Relaxed structures from a DFT study of S at the coherent interface of Cu(111) with two sheets of h-BN

They can include metastable forms and reference structures, such as a clean host or a free molecule. Learned potentials proposed many of the starting structures, and made any amorphous part.

A periodic cell (B24Cu83N24S), relaxed in r2SCAN+rVV10 with the first 36 atoms held:
132
Lattice="7.5523 4.3603 0 -7.5523 4.3603 0 -1.2587 0.7267 21.7757" pbc="T T T"
B -1.233 2.163 15.722
B 1.284 2.163 15.722
N -2.492 2.89 15.715
N 0.026 2.89 15.715
N 2.543 2.89 15.715
B -5.009 4.343 15.722
B -2.492 4.343 15.722
B 0.026 4.343 15.722
B 2.543 4.343 15.722
B 5.06 4.344 15.722
N -6.268 5.07 15.715
N -3.751 5.07 15.715
N -1.233 5.07 15.715
N 1.284 5.07 15.715
N 3.802 5.07 15.715
N 6.319 5.07 15.715
B -3.751 6.523 15.722
B -1.233 6.523 15.722
B 1.284 6.523 15.722
B 3.802 6.523 15.722
N -2.491 7.25 15.715
N 0.026 7.25 15.715
N 2.543 7.25 15.715
B 0.026 8.704 15.722
Cu -2.492 2.89 18.837
Cu 0.026 2.89 18.837
Cu 2.543 2.89 18.837
Cu -6.268 5.07 18.837
Cu -3.751 5.07 18.837
Cu -1.233 5.07 18.837
Cu 1.284 5.07 18.837
Cu 3.802 5.07 18.837
Cu 6.319 5.07 18.837
Cu -2.491 7.25 18.837
Cu 0.026 7.25 18.837
Cu 2.543 7.25 18.837
Cu -2.498 2.893 1.143
Cu 0.017 2.894 1.143
Cu 2.537 2.893 1.143
Cu -6.277 5.075 1.141
Cu -3.755 5.074 1.142
Cu -1.239 5.075 1.143
Cu 1.279 5.072 1.143
Cu 3.794 5.072 1.143
Cu 6.311 5.074 1.143
Cu -2.497 7.253 1.143
Cu 0.019 7.253 1.143
Cu 2.537 7.252 1.142
Cu -1.241 2.167 3.202
Cu 1.275 2.169 3.197
Cu -5.018 4.348 3.188
Cu -2.499 4.347 3.198
Cu 0.015 4.347 3.196
Cu 2.534 4.349 3.202
Cu 5.052 4.35 3.196
Cu -3.758 6.53 3.198
Cu -1.243 6.528 3.202
Cu 1.275 6.526 3.198
Cu 3.794 6.527 3.198
Cu 0.015 8.708 3.197
Cu -3.756 3.62 5.245
Cu -5.018 5.805 5.243
Cu 1.273 7.98 5.243
Cu 0.021 1.439 5.259
Cu -1.234 3.617 5.257
Cu 1.274 3.629 5.256
Cu 3.793 3.628 5.256
Cu -2.504 5.799 5.259
Cu 0.011 5.798 5.256
Cu 2.535 5.805 5.259
Cu 5.059 5.796 5.257
Cu -1.249 7.979 5.256
Cu -5.019 2.902 7.287
Cu -2.491 2.889 7.292
Cu 0.031 2.888 7.311
Cu 2.533 2.907 7.29
Cu -6.272 5.072 7.284
Cu -3.766 5.072 7.287
Cu -1.257 5.064 7.311
Cu 1.271 5.092 7.309
Cu 3.795 5.093 7.31
Cu 6.323 5.066 7.311
Cu -2.518 7.25 7.309
Cu 0.005 7.25 7.29
Cu -1.244 2.17 9.329
Cu 0.014 4.347 9.348
Cu 2.533 4.348 9.327
Cu 5.052 4.351 9.348
Cu -1.242 6.53 9.327
Cu 1.27 2.18 9.355
Cu -2.49 4.347 9.357
S -5.02 4.351 9.448
Cu -3.756 6.542 9.352
Cu 1.266 6.519 9.352
Cu 3.799 6.52 9.357
Cu 0.004 8.708 9.355
B -1.231 0.714 12.449
B 0.027 2.894 12.449
N 0.027 4.348 12.448
N 5.062 4.348 12.448
B -1.232 5.075 12.449
B 1.286 5.075 12.449
B 3.803 5.075 12.449
B -2.491 7.254 12.449
N -3.75 2.169 12.468
N -1.232 2.168 12.458
N 1.286 2.166 12.469
B -5.008 2.898 12.504
B -2.49 2.894 12.458
B 2.544 2.895 12.459
N -7.524 4.348 12.469
N -2.492 4.348 12.468
N 2.545 4.348 12.458
B -6.264 5.073 12.504
B -3.752 5.073 12.504
N -3.75 6.527 12.469
N -1.232 6.528 12.458
N 1.286 6.529 12.469
B 0.027 7.255 12.459
N -5.008 4.348 12.565
Cu -1.236 2.164 20.869
Cu 1.283 2.163 20.871
Cu -5.011 4.344 20.869
Cu -2.494 4.344 20.869
Cu 0.024 4.343 20.87
Cu 2.543 4.343 20.869
Cu 5.06 4.344 20.87
Cu -3.751 6.525 20.869
Cu -1.233 6.524 20.869
Cu 1.283 6.523 20.869
Cu 3.8 6.524 20.869
Cu 0.025 8.704 20.87

A periodic cell (B24Cu84N24S), relaxed in r2SCAN+rVV10 with the first 36 atoms held:
133
Lattice="7.5523 4.3603 0 -7.5523 4.3603 0 -1.2587 0.7267 21.7757" pbc="T T T"
B -1.233 2.163 15.722
B 1.284 2.163 15.722
N -2.492 2.89 15.715
N 0.026 2.89 15.715
N 2.543 2.89 15.715
B -5.009 4.343 15.722
B -2.492 4.343 15.722
B 0.026 4.343 15.722
B 2.543 4.343 15.722
B 5.06 4.344 15.722
N -6.268 5.07 15.715
N -3.751 5.07 15.715
N -1.233 5.07 15.715
N 1.284 5.07 15.715
N 3.802 5.07 15.715
N 6.319 5.07 15.715
B -3.751 6.523 15.722
B -1.233 6.523 15.722
B 1.284 6.523 15.722
B 3.802 6.523 15.722
N -2.491 7.25 15.715
N 0.026 7.25 15.715
N 2.543 7.25 15.715
B 0.026 8.704 15.722
Cu -2.492 2.89 18.837
Cu 0.026 2.89 18.837
Cu 2.543 2.89 18.837
Cu -6.268 5.07 18.837
Cu -3.751 5.07 18.837
Cu -1.233 5.07 18.837
Cu 1.284 5.07 18.837
Cu 3.802 5.07 18.837
Cu 6.319 5.07 18.837
Cu -2.491 7.25 18.837
Cu 0.026 7.25 18.837
Cu 2.543 7.25 18.837
Cu -1.235 0.712 1.094
Cu -2.496 2.894 1.093
Cu 0.021 2.893 1.093
Cu 2.537 2.894 1.093
Cu -6.274 5.073 1.093
Cu -3.757 5.074 1.101
Cu -1.238 5.071 1.093
Cu 1.281 5.07 1.094
Cu 3.799 5.073 1.103
Cu -2.496 7.253 1.096
Cu 0.021 7.251 1.103
Cu 2.538 7.252 1.096
Cu -3.75 2.171 3.13
Cu -1.237 2.165 3.125
Cu 1.281 2.165 3.125
Cu -5.02 4.345 3.128
Cu -2.5 4.348 3.132
Cu 0.022 4.345 3.125
Cu 2.544 4.347 3.131
Cu 5.065 4.344 3.129
Cu -3.758 6.531 3.128
Cu -1.24 6.519 3.13
Cu 1.286 6.519 3.129
Cu 0.023 8.701 3.131
Cu -2.492 1.439 5.16
Cu 0.024 1.432 5.152
Cu -3.767 3.629 5.168
Cu -1.24 3.62 5.155
Cu 1.287 3.62 5.152
Cu 3.815 3.631 5.165
Cu -5.012 5.798 5.159
Cu -2.511 5.804 5.168
Cu 0.023 5.795 5.16
Cu 2.559 5.802 5.168
Cu -1.23 7.961 5.167
Cu 1.278 7.958 5.165
Cu -2.523 2.904 7.17
Cu 0.022 2.892 7.169
Cu 2.566 2.905 7.166
Cu -6.27 5.043 7.166
Cu 6.313 5.048 7.171
Cu -3.768 5.08 7.226
Cu -1.261 5.09 7.17
Cu 1.3 5.086 7.171
Cu 3.807 5.079 7.228
Cu 0.021 7.241 7.228
Cu -2.496 7.255 7.208
Cu 2.537 7.251 7.208
Cu -1.41 2.075 9.13
Cu 1.456 2.064 9.12
Cu 0.013 4.54 9.131
Cu -2.494 4.345 9.243
Cu 2.527 4.341 9.244
Cu -7.532 4.358 9.244
Cu -4.966 4.306 9.258
Cu 5.007 4.311 9.259
Cu -3.696 6.505 9.258
Cu 3.738 6.503 9.259
Cu -1.247 6.589 9.26
Cu 1.286 6.586 9.259
S 0.035 2.884 10.454
N -7.527 4.348 12.626
N -5.006 4.341 12.588
N -2.486 4.338 12.625
N 2.537 4.338 12.626
N 5.058 4.341 12.586
B -3.745 5.065 12.584
B 3.796 5.065 12.583
N -3.749 6.519 12.588
N -1.232 6.524 12.586
N 1.283 6.524 12.587
N 3.8 6.519 12.586
B -2.492 7.248 12.565
B 2.543 7.248 12.565
B 0.026 7.255 12.583
B -2.491 2.881 12.682
B 2.542 2.881 12.685
B -6.262 5.073 12.684
B -1.226 5.071 12.682
B 1.278 5.071 12.683
B 6.313 5.072 12.682
N -1.249 2.152 12.838
N 1.301 2.152 12.842
B 0.026 2.888 12.761
N 0.026 4.36 12.839
Cu -1.233 2.163 20.841
Cu 1.285 2.163 20.844
Cu -5.01 4.345 20.845
Cu -2.492 4.344 20.842
Cu 0.026 4.344 20.842
Cu 2.544 4.344 20.845
Cu 5.062 4.342 20.846
Cu -3.752 6.524 20.845
Cu -1.232 6.524 20.845
Cu 1.286 6.523 20.846
Cu 3.801 6.522 20.845
Cu 0.025 8.702 20.845

A periodic cell (B24Cu84N24S), relaxed in r2SCAN+rVV10 with the first 36 atoms held:
133
Lattice="7.5523 4.3603 0 -7.5523 4.3603 0 -1.2587 0.7267 21.7757" pbc="T T T"
B -1.233 2.163 15.722
B 1.284 2.163 15.722
N -2.492 2.89 15.715
N 0.026 2.89 15.715
N 2.543 2.89 15.715
B -5.009 4.343 15.722
B -2.492 4.343 15.722
B 0.026 4.343 15.722
B 2.543 4.343 15.722
B 5.06 4.344 15.722
N -6.268 5.07 15.715
N -3.751 5.07 15.715
N -1.233 5.07 15.715
N 1.284 5.07 15.715
N 3.802 5.07 15.715
N 6.319 5.07 15.715
B -3.751 6.523 15.722
B -1.233 6.523 15.722
B 1.284 6.523 15.722
B 3.802 6.523 15.722
N -2.491 7.25 15.715
N 0.026 7.25 15.715
N 2.543 7.25 15.715
B 0.026 8.704 15.722
Cu -2.492 2.89 18.837
Cu 0.026 2.89 18.837
Cu 2.543 2.89 18.837
Cu -6.268 5.07 18.837
Cu -3.751 5.07 18.837
Cu -1.233 5.07 18.837
Cu 1.284 5.07 18.837
Cu 3.802 5.07 18.837
Cu 6.319 5.07 18.837
Cu -2.491 7.25 18.837
Cu 0.026 7.25 18.837
Cu 2.543 7.25 18.837
Cu -2.496 2.89 1.084
Cu 0.026 2.894 1.095
Cu 2.541 2.891 1.095
Cu -6.274 5.073 1.095
Cu -3.756 5.069 1.094
Cu -1.237 5.069 1.095
Cu 1.28 5.072 1.094
Cu 3.798 5.071 1.084
Cu 6.313 5.071 1.085
Cu -2.497 7.245 1.095
Cu 0.018 7.251 1.095
Cu 2.533 7.254 1.092
Cu -1.232 2.165 3.109
Cu 1.288 2.164 3.133
Cu -5.02 4.347 3.131
Cu -2.494 4.335 3.118
Cu 0.029 4.35 3.133
Cu 2.546 4.345 3.118
Cu 5.057 4.337 3.109
Cu -3.757 6.512 3.133
Cu -1.235 6.515 3.133
Cu 1.273 6.526 3.131
Cu 3.793 6.525 3.108
Cu 0.015 8.707 3.118
Cu 0.028 1.444 5.144
Cu -3.763 3.613 5.142
Cu -1.224 3.613 5.142
Cu 3.806 3.604 5.142
Cu 2.537 5.803 5.142
Cu 5.058 5.794 5.115
Cu -1.242 7.965 5.144
Cu 1.309 3.63 5.16
Cu -5.012 5.793 5.201
Cu -2.494 5.763 5.16
Cu 0.024 5.795 5.201
Cu 1.253 7.991 5.157
Cu -2.495 2.882 7.136
Cu 0.08 2.923 7.147
Cu 3.803 5.07 7.136
Cu 6.308 5.072 7.138
Cu -2.497 7.18 7.147
Cu 2.472 7.287 7.139
Cu 2.58 2.903 7.222
Cu -3.763 5.024 7.223
Cu -1.23 5.025 7.222
Cu -6.309 5.099 7.221
Cu 1.314 5.098 7.223
Cu -0.023 7.264 7.221
Cu -1.06 2.261 9.085
Cu 5.059 4.137 9.085
Cu 3.609 6.631 9.07
Cu 1.345 2.203 9.251
Cu -2.498 4.313 9.252
Cu -5.084 4.383 9.25
Cu 0.086 4.379 9.251
Cu 2.563 4.358 9.253
Cu -3.755 6.447 9.251
Cu -1.24 6.445 9.251
Cu 1.209 6.562 9.25
Cu -0.002 8.716 9.252
S 5.036 5.806 10.394
N 1.281 2.161 12.592
B 2.542 2.888 12.592
N -5.012 4.339 12.594
N -2.494 4.336 12.639
N 0.023 4.339 12.592
N 2.545 4.343 12.639
B -6.271 5.067 12.591
B -3.753 5.066 12.592
B -1.236 5.066 12.592
B 1.283 5.067 12.592
N -3.752 6.521 12.593
N -1.236 6.52 12.593
N 1.283 6.521 12.594
B 0.022 7.248 12.592
N 0.019 8.703 12.638
B 0.02 2.885 12.668
B 2.543 7.246 12.672
B -2.494 7.25 12.669
B -2.494 2.887 12.789
B 3.799 5.067 12.789
B 6.317 5.067 12.787
N -1.226 2.165 12.851
N 5.058 4.329 12.851
N 3.79 6.526 12.857
Cu -1.233 2.164 20.843
Cu 1.284 2.162 20.845
Cu -5.011 4.342 20.843
Cu -2.49 4.343 20.843
Cu 0.028 4.344 20.842
Cu 2.544 4.34 20.843
Cu 5.059 4.341 20.843
Cu -3.751 6.52 20.842
Cu -1.233 6.523 20.845
Cu 1.284 6.524 20.843
Cu 3.801 6.523 20.837
Cu 0.023 8.704 20.842

A periodic cell (B24Cu84N24S), relaxed in r2SCAN+rVV10 with the first 36 atoms held:
133
Lattice="7.5523 4.3603 0 -7.5523 4.3603 0 -1.2587 0.7267 21.7757" pbc="T T T"
B -1.233 2.163 15.722
B 1.284 2.163 15.722
N -2.492 2.89 15.715
N 0.026 2.89 15.715
N 2.543 2.89 15.715
B -5.009 4.343 15.722
B -2.492 4.343 15.722
B 0.026 4.343 15.722
B 2.543 4.343 15.722
B 5.06 4.344 15.722
N -6.268 5.07 15.715
N -3.751 5.07 15.715
N -1.233 5.07 15.715
N 1.284 5.07 15.715
N 3.802 5.07 15.715
N 6.319 5.07 15.715
B -3.751 6.523 15.722
B -1.233 6.523 15.722
B 1.284 6.523 15.722
B 3.802 6.523 15.722
N -2.491 7.25 15.715
N 0.026 7.25 15.715
N 2.543 7.25 15.715
B 0.026 8.704 15.722
Cu -2.492 2.89 18.837
Cu 0.026 2.89 18.837
Cu 2.543 2.89 18.837
Cu -6.268 5.07 18.837
Cu -3.751 5.07 18.837
Cu -1.233 5.07 18.837
Cu 1.284 5.07 18.837
Cu 3.802 5.07 18.837
Cu 6.319 5.07 18.837
Cu -2.491 7.25 18.837
Cu 0.026 7.25 18.837
Cu 2.543 7.25 18.837
Cu -1.233 0.717 1.096
Cu -2.496 2.892 1.096
Cu 0.021 2.895 1.095
Cu 2.539 2.894 1.084
Cu -6.271 5.074 1.096
Cu -3.756 5.068 1.096
Cu -1.241 5.074 1.095
Cu 1.274 5.077 1.093
Cu 3.797 5.073 1.085
Cu -2.498 7.255 1.085
Cu 0.019 7.256 1.095
Cu 2.537 7.253 1.095
Cu -1.23 2.174 3.133
Cu 1.287 2.17 3.119
Cu -7.524 4.349 3.134
Cu -5.016 4.337 3.133
Cu -2.494 4.34 3.134
Cu 2.534 4.35 3.108
Cu 0.014 4.351 3.132
Cu 5.061 4.35 3.11
Cu -3.755 6.522 3.11
Cu -1.245 6.531 3.119
Cu 1.273 6.532 3.132
Cu 3.798 6.52 3.119
Cu -2.483 1.439 5.143
Cu 1.277 3.629 5.143
Cu 3.798 3.62 5.115
Cu -5.006 5.79 5.143
Cu -2.502 5.791 5.145
Cu 2.53 5.799 5.143
Cu -1.232 7.991 5.145
Cu 0.05 1.455 5.162
Cu -3.754 3.589 5.162
Cu -1.236 3.621 5.201
Cu -0.007 5.817 5.158
Cu 1.281 7.979 5.201
Cu -1.179 0.749 7.149
Cu 2.543 2.896 7.136
Cu -3.756 5.006 7.15
Cu 1.212 5.114 7.139
Cu 3.797 5.069 7.136
Cu -2.504 7.258 7.138
Cu -2.489 2.852 7.223
Cu 0.054 2.924 7.224
Cu -6.232 5.089 7.223
Cu -1.283 5.09 7.222
Cu 2.529 7.211 7.224
Cu -0.015 7.286 7.222
Cu 5.231 4.446 9.085
Cu 2.349 4.457 9.068
Cu -3.753 6.327 9.086
Cu -1.174 2.205 9.254
Cu 1.303 2.184 9.253
Cu -5.015 4.274 9.254
Cu -2.5 4.272 9.254
Cu -7.468 4.389 9.254
Cu -0.051 4.388 9.253
Cu -1.261 6.541 9.252
Cu 3.795 6.499 9.253
Cu 1.209 6.57 9.253
S 3.774 3.635 10.395
N -1.231 2.161 12.587
N 1.29 2.165 12.636
B -2.491 2.888 12.586
B 0.028 2.889 12.588
N -5.007 4.343 12.588
N -2.491 4.343 12.587
N 0.028 4.343 12.59
B -6.266 5.07 12.586
B -1.232 5.07 12.587
N -1.236 6.525 12.634
N 1.286 6.522 12.59
N 3.803 6.518 12.634
B 0.026 7.25 12.587
B 2.545 7.248 12.587
N 0.027 8.704 12.588
B -3.749 5.073 12.664
B 1.288 5.068 12.67
B 6.318 5.067 12.664
B 2.544 2.889 12.788
N 5.071 4.348 12.848
B 3.803 5.069 12.787
N -3.749 6.512 12.848
B -2.49 7.249 12.785
N 2.534 4.348 12.857
Cu -3.749 2.164 20.843
Cu -1.231 2.165 20.842
Cu 1.285 2.162 20.843
Cu -5.01 4.341 20.842
Cu -2.492 4.344 20.846
Cu 0.025 4.346 20.843
Cu 2.542 4.344 20.837
Cu 5.061 4.346 20.843
Cu -3.752 6.523 20.843
Cu -1.236 6.525 20.842
Cu 1.282 6.523 20.843
Cu 0.025 8.704 20.846

A periodic cell (B24Cu84N24S), relaxed in r2SCAN+rVV10 with the first 36 atoms held:
133
Lattice="7.5523 4.3603 0 -7.5523 4.3603 0 -1.2587 0.7267 21.7757" pbc="T T T"
B -1.233 2.163 15.722
B 1.284 2.163 15.722
N -2.492 2.89 15.715
N 0.026 2.89 15.715
N 2.543 2.89 15.715
B -5.009 4.343 15.722
B -2.492 4.343 15.722
B 0.026 4.343 15.722
B 2.543 4.343 15.722
B 5.06 4.344 15.722
N -6.268 5.07 15.715
N -3.751 5.07 15.715
N -1.233 5.07 15.715
N 1.284 5.07 15.715
N 3.802 5.07 15.715
N 6.319 5.07 15.715
B -3.751 6.523 15.722
B -1.233 6.523 15.722
B 1.284 6.523 15.722
B 3.802 6.523 15.722
N -2.491 7.25 15.715
N 0.026 7.25 15.715
N 2.543 7.25 15.715
B 0.026 8.704 15.722
Cu -2.492 2.89 18.837
Cu 0.026 2.89 18.837
Cu 2.543 2.89 18.837
Cu -6.268 5.07 18.837
Cu -3.751 5.07 18.837
Cu -1.233 5.07 18.837
Cu 1.284 5.07 18.837
Cu 3.802 5.07 18.837
Cu 6.319 5.07 18.837
Cu -2.491 7.25 18.837
Cu 0.026 7.25 18.837
Cu 2.543 7.25 18.837
Cu -2.481 2.868 1.113
Cu 0.033 2.863 1.11
Cu 2.552 2.862 1.112
Cu -6.258 5.041 1.106
Cu -3.738 5.05 1.112
Cu 1.294 5.044 1.108
Cu 3.811 5.048 1.113
Cu 6.325 5.049 1.117
Cu -1.22 5.051 1.111
Cu -2.483 7.231 1.115
Cu 0.037 7.228 1.108
Cu 2.556 7.226 1.11
Cu 1.294 2.113 3.142
Cu -4.987 4.305 3.144
Cu -2.467 4.314 3.147
Cu 0.041 4.301 3.144
Cu 2.561 4.3 3.142
Cu -1.218 6.499 3.15
Cu 1.304 6.485 3.139
Cu 0.035 8.669 3.146
Cu -1.221 2.129 3.167
Cu 5.07 4.314 3.169
Cu -3.732 6.492 3.156
Cu 3.828 6.487 3.155
Cu 0.039 1.384 5.203
Cu 1.305 3.538 5.163
Cu -3.701 3.573 5.176
Cu -1.208 3.578 5.216
Cu 3.816 3.568 5.223
Cu -4.982 5.747 5.178
Cu 0.044 5.743 5.159
Cu 2.58 5.735 5.166
Cu 5.088 5.75 5.243
Cu -2.46 5.762 5.195
Cu -1.219 7.939 5.204
Cu 1.309 7.929 5.157
Cu 1.305 4.951 7.127
Cu 2.594 7.197 7.147
Cu 0.041 2.825 7.239
Cu 2.546 2.799 7.25
Cu -6.23 4.991 7.196
Cu -3.709 5.033 7.198
Cu 0.078 7.183 7.171
Cu -2.463 2.85 7.274
Cu 3.815 5.017 7.274
Cu 6.368 5 7.283
Cu -1.197 5.051 7.252
Cu -2.464 7.205 7.256
Cu 1.407 6.284 9.033
Cu -4.883 4.283 9.167
Cu 1.268 2.035 9.295
Cu 2.538 4.191 9.281
Cu 0.05 4.296 9.252
Cu -2.436 4.383 9.291
Cu -3.726 6.465 9.269
Cu 3.786 6.502 9.302
Cu -1.124 6.551 9.294
Cu -1.305 2.263 9.373
Cu 4.954 4.306 9.357
S -7.931 4.613 9.589
Cu 1.105 7.756 10.711
N 2.481 4.483 12.548
B -1.299 0.853 12.646
N -3.806 2.3 12.606
N -1.293 2.303 12.589
N 1.222 2.303 12.601
B -5.051 3.03 12.646
B -2.55 3.029 12.569
B -0.036 3.029 12.568
B 2.482 3.028 12.554
N -2.554 4.482 12.56
N -0.035 4.483 12.555
N 5 4.482 12.594
B -3.807 5.213 12.586
B -1.296 5.208 12.565
B 1.222 5.198 12.563
B 3.742 5.208 12.566
N -3.813 6.663 12.566
N -1.301 6.66 12.63
N 1.221 6.669 12.635
B -2.558 7.39 12.585
N -5.069 4.486 12.676
B -6.331 5.219 12.696
B -0.057 7.392 12.704
N -7.592 4.489 12.766
Cu 0.033 8.69 20.85
Cu -1.227 2.149 20.854
Cu 1.292 2.15 20.852
Cu -5.002 4.331 20.853
Cu -2.485 4.331 20.854
Cu 0.033 4.33 20.853
Cu 2.55 4.331 20.855
Cu 5.068 4.332 20.855
Cu -3.744 6.512 20.854
Cu -1.226 6.51 20.851
Cu 1.292 6.51 20.852
Cu 3.809 6.511 20.854

A periodic cell (B24Cu83N24S), relaxed in r2SCAN+rVV10 with the first 36 atoms held:
132
Lattice="7.5523 4.3603 0 -7.5523 4.3603 0 -1.2587 0.7267 21.7757" pbc="T T T"
B -1.233 2.163 15.722
B 1.284 2.163 15.722
N -2.492 2.89 15.715
N 0.026 2.89 15.715
N 2.543 2.89 15.715
B -5.009 4.343 15.722
B -2.492 4.343 15.722
B 0.026 4.343 15.722
B 2.543 4.343 15.722
B 5.06 4.344 15.722
N -6.268 5.07 15.715
N -3.751 5.07 15.715
N -1.233 5.07 15.715
N 1.284 5.07 15.715
N 3.802 5.07 15.715
N 6.319 5.07 15.715
B -3.751 6.523 15.722
B -1.233 6.523 15.722
B 1.284 6.523 15.722
B 3.802 6.523 15.722
N -2.491 7.25 15.715
N 0.026 7.25 15.715
N 2.543 7.25 15.715
B 0.026 8.704 15.722
Cu -2.492 2.89 18.837
Cu 0.026 2.89 18.837
Cu 2.543 2.89 18.837
Cu -6.268 5.07 18.837
Cu -3.751 5.07 18.837
Cu -1.233 5.07 18.837
Cu 1.284 5.07 18.837
Cu 3.802 5.07 18.837
Cu 6.319 5.07 18.837
Cu -2.491 7.25 18.837
Cu 0.026 7.25 18.837
Cu 2.543 7.25 18.837
Cu -2.499 2.894 1.129
Cu 0.021 2.895 1.136
Cu 2.537 2.894 1.143
Cu -6.277 5.075 1.146
Cu -3.76 5.075 1.137
Cu -1.237 5.074 1.138
Cu 1.281 5.076 1.146
Cu 3.796 5.071 1.138
Cu 6.313 5.071 1.136
Cu -2.498 7.25 1.146
Cu 0.019 7.254 1.143
Cu 2.534 7.256 1.137
Cu -1.239 2.166 3.178
Cu 1.276 2.173 3.2
Cu 2.535 4.348 3.201
Cu 5.05 4.342 3.194
Cu -5.026 4.353 3.195
Cu -2.503 4.354 3.179
Cu 0.021 4.352 3.194
Cu -3.765 6.531 3.201
Cu -1.242 6.528 3.201
Cu 1.27 6.532 3.202
Cu 3.786 6.528 3.179
Cu 0.013 8.706 3.2
Cu 0.036 1.43 5.246
Cu -3.789 3.639 5.208
Cu -1.215 3.637 5.204
Cu -2.503 5.826 5.248
Cu 2.512 5.791 5.247
Cu 5.051 5.771 5.204
Cu 1.274 3.618 5.266
Cu 3.788 3.626 5.267
Cu -5.015 5.803 5.268
Cu 0.01 5.804 5.268
Cu -1.24 7.985 5.266
Cu 1.275 7.978 5.268
S -2.502 2.895 7.065
Cu 0.025 2.894 7.33
Cu 2.531 2.897 7.319
Cu -6.279 5.075 7.326
Cu -3.769 5.085 7.333
Cu -1.241 5.084 7.331
Cu 1.271 5.077 7.326
Cu 3.785 5.068 7.331
Cu 6.314 5.067 7.33
Cu -2.505 7.257 7.326
Cu 0.013 7.257 7.319
Cu 2.521 7.257 7.333
Cu -1.24 2.166 9.419
Cu 1.27 2.172 9.357
Cu -5.018 4.347 9.392
Cu 0.012 4.347 9.388
Cu 2.536 4.35 9.355
Cu -2.504 4.354 9.424
Cu 5.049 4.352 9.388
Cu -3.763 6.525 9.358
Cu -1.243 6.525 9.355
Cu 1.276 6.532 9.358
Cu 3.785 6.527 9.424
Cu 0.01 8.711 9.357
N -1.241 2.166 12.509
N 1.276 2.166 12.477
B -2.5 2.892 12.5
B 0.017 2.892 12.48
B 2.535 2.892 12.466
N -5.017 4.346 12.482
N -2.5 4.346 12.507
N 0.018 4.346 12.479
N 2.535 4.346 12.474
N 5.053 4.346 12.479
B -6.276 5.072 12.471
B -3.758 5.072 12.48
B -1.242 5.072 12.479
B 1.277 5.073 12.468
B 3.794 5.073 12.479
B 6.311 5.073 12.481
N -3.758 6.526 12.475
N -1.241 6.526 12.474
N 1.277 6.526 12.475
N 3.794 6.526 12.507
B -2.5 7.252 12.468
B 0.018 7.253 12.466
B 2.536 7.252 12.48
N 0.018 8.706 12.477
Cu -1.234 2.164 20.868
Cu 1.281 2.165 20.869
Cu -5.012 4.345 20.866
Cu -2.49 4.344 20.866
Cu 0.028 4.346 20.869
Cu 2.543 4.341 20.869
Cu 5.06 4.34 20.868
Cu -3.75 6.523 20.869
Cu -1.231 6.524 20.869
Cu 1.285 6.524 20.869
Cu 3.802 6.522 20.866
Cu 0.022 8.705 20.869
